Relaxed crystal structures

Th2Pb (I4/mcm), relaxed in r2SCAN:
{"group": "I4/mcm", "cell": {"a": 7.76, "c": 6.418}, "sites": [["Th", "8h", 0.1539, 0.6539, 0], ["Pb", "4a", 0, 0, 0.25]]}

Th2Te (P63/mmc), relaxed in r2SCAN:
{"group": "P6_3/mmc", "cell": {"a": 3.977, "c": 15.072}, "sites": [["Th", "4f", "1/3", "2/3", 0.095], ["Te", "2b", 0, 0, 0.25]]}

ThTe (P63/mmc), relaxed in r2SCAN:
{"group": "P6_3/mmc", "cell": {"a": 4.004, "c": 8.998}, "sites": [["Th", "2a", 0, 0, 0], ["Te", "2c", "1/3", "2/3", 0.25]]}

Th2Bi (I4/mmm), relaxed in r2SCAN:
{"group": "I4/mmm", "cell": {"a": 4.673, "c": 17.624}, "sites": [["Th", "4c", 0, 0.5, 0], ["Th", "4e", 0, 0, 0.3294], ["Bi", "4e", 0, 0, 0.1424]]}

Th2Bi (I4/mcm), relaxed in r2SCAN:
{"group": "I4/mcm", "cell": {"a": 7.662, "c": 6.629}, "sites": [["Th", "8h", 0.151, 0.651, 0], ["Bi", "4a", 0, 0, 0.25]]}

Th2Pb (P63/mmc), relaxed in r2SCAN:
{"group": "P6_3/mmc", "cell": {"a": 5.677, "c": 6.667}, "sites": [["Th", "2a", 0, 0, 0], ["Th", "2d", "1/3", "2/3", 0.75], ["Pb", "2c", "1/3", "2/3", 0.25]]}

Th2In (P63/mmc), relaxed in r2SCAN:
{"group": "P6_3/mmc", "cell": {"a": 5.591, "c": 6.739}, "sites": [["Th", "2a", 0, 0, 0], ["Th", "2d", "1/3", "2/3", 0.75], ["In", "2c", "1/3", "2/3", 0.25]]}

Th2Pb (I4/mmm), relaxed in r2SCAN:
{"group": "I4/mmm", "cell": {"a": 4.621, "c": 18.03}, "sites": [["Th", "4c", 0, 0.5, 0], ["Th", "4e", 0, 0, 0.3234], ["Pb", "4e", 0, 0, 0.1397]]}

Th2Pb (Pnma), relaxed in r2SCAN:
{"group": "Pnma", "cell": {"a": 6.925, "b": 5.139, "c": 10.516}, "sites": [["Th", "4c", 0.0951, 0.25, 0.7219], ["Th", "4c", 0.1549, 0.25, 0.0631], ["Pb", "4c", 0.1705, 0.25, 0.3872]]}
